Relaxed structures: Pnna GeAsSe(001) on Pca21 ZrO2(100)

1 cell of GeAsSe(001) on 2 of ZrO2(100), with [100] along [010]; the film is strained by −0.2% and −0.5% in the plane and +0.6% along its normal. The learned potential PET-MAD placed the film on the substrate, for up to three pairs of terminations. DFT then relaxed up to 6 Å on each side of the interface, with the rest of the substrate held and the rest of the film rigid, and the same atoms of each slab alone.

The strained slab of Pnna GeAsSe(001) alone (16 As, 16 Ge and 16 Se atoms), relaxed in r2SCAN+rVV10:
48
Lattice="5.0641 0 0 0 10.1708 0 0 0 34.56" pbc="T T F"
Se 0.39 3.466 6.637
Se 2.221 6.623 6.638
As 2.963 0.826 6.91
As 4.71 9.263 6.911
Ge 1.308 5.043 8.123
Ge 4.08 2.496 8.318
Ge 3.599 7.594 8.316
Ge 1.306 10.13 8.521
As 2.971 4.168 9.726
As 4.71 5.922 9.722
Se 0.412 1.556 10
Se 2.2 8.53 9.997
Se 2.921 1.52 12.648
Se 4.748 8.569 12.643
As 0.438 4.156 12.85
As 2.176 5.927 12.854
Ge 3.841 10.13 14.151
Ge 1.528 2.507 14.305
Ge 1.087 7.587 14.295
Ge 3.841 5.041 14.451
As 2.174 9.245 15.748
As 0.442 0.845 15.75
Se 2.932 3.482 15.961
Se 4.759 6.601 15.956
Se 0.402 3.483 18.596
Se 2.232 6.605 18.601
As 2.976 0.848 18.803
As 4.71 9.246 18.807
Ge 1.311 5.044 20.104
Ge 4.064 2.504 20.253
Ge 3.621 7.596 20.262
Ge 1.311 10.133 20.403
As 2.971 4.158 21.705
As 4.708 5.928 21.698
Se 0.391 1.519 21.911
Se 2.221 8.575 21.915
Se 2.939 1.547 24.565
Se 4.724 8.517 24.562
As 0.432 4.154 24.84
As 2.17 5.909 24.839
Ge 3.832 10.115 26.039
Ge 1.538 2.48 26.245
Ge 1.06 7.579 26.241
Ge 3.831 5.032 26.438
As 2.172 9.25 27.648
As 0.427 0.812 27.651
Se 2.916 3.452 27.923
Se 4.75 6.61 27.922
